Relaxed structures from a DFT study of a free-standing (010) film of 5 cation layers cut from brookite (Pbca) TiO2; indexed on a 9.2 × 5.4 × 5.1 Å cell, bare

They can include metastable forms, forms that only their symmetry keeps from distorting, and reference structures, such as a clean host or a free molecule. Many lattices were held, and may come from another functional. Learned potentials proposed many of the starting structures, and made any amorphous part.

A film (40 O and 20 Ti atoms), relaxed in r2SCAN+rVV10:
60
Lattice="5.1229 0 0 0 9.1668 0 0 0 26.8" pbc="T T F"
O 3.126 0.075 6.985
O 4.564 4.659 6.986
O 0.372 2.091 7.215
O 2.195 6.675 7.215
Ti 1.92 1.216 7.707
Ti 0.647 5.8 7.707
Ti 4.642 3.296 8.264
Ti 3.048 7.88 8.264
O 2.906 2.506 8.524
O 4.784 7.09 8.524
O 1.016 4.487 8.857
O 1.55 9.07 8.856
O 3.538 4.51 9.867
O 4.151 9.093 9.867
O 0.298 2.413 9.976
O 2.269 6.996 9.976
Ti 1.97 3.425 10.229
Ti 0.597 8.009 10.229
Ti 4.46 1.217 11.127
Ti 3.23 5.8 11.128
O 2.792 2.117 11.297
O 4.898 6.701 11.297
O 0.935 0.083 11.511
O 1.634 4.666 11.512
O 3.512 0.101 12.589
O 4.18 4.684 12.588
O 0.218 2.142 12.767
O 2.35 6.725 12.767
Ti 1.885 1.189 12.929
Ti 0.683 5.773 12.928
Ti 4.447 3.408 13.872
Ti 3.245 7.991 13.872
O 2.78 2.455 14.033
O 4.911 7.039 14.033
O 0.95 4.496 14.212
O 1.618 9.079 14.211
O 3.496 4.514 15.289
O 4.195 9.097 15.29
O 0.232 2.479 15.503
O 2.337 7.062 15.503
Ti 1.899 3.379 15.673
Ti 0.669 7.963 15.673
Ti 4.532 1.171 16.571
Ti 3.158 5.755 16.571
O 2.861 2.184 16.825
O 4.83 6.767 16.825
O 0.978 0.087 16.932
O 1.59 4.67 16.933
O 3.579 0.11 17.945
O 4.112 4.693 17.945
O 0.346 2.09 18.276
O 2.222 6.674 18.276
Ti 2.082 1.302 18.537
Ti 0.486 5.885 18.536
Ti 4.483 3.381 19.094
Ti 3.208 7.964 19.094
O 2.936 2.506 19.586
O 4.755 7.089 19.585
O 0.566 4.522 19.814
O 2.002 9.106 19.815
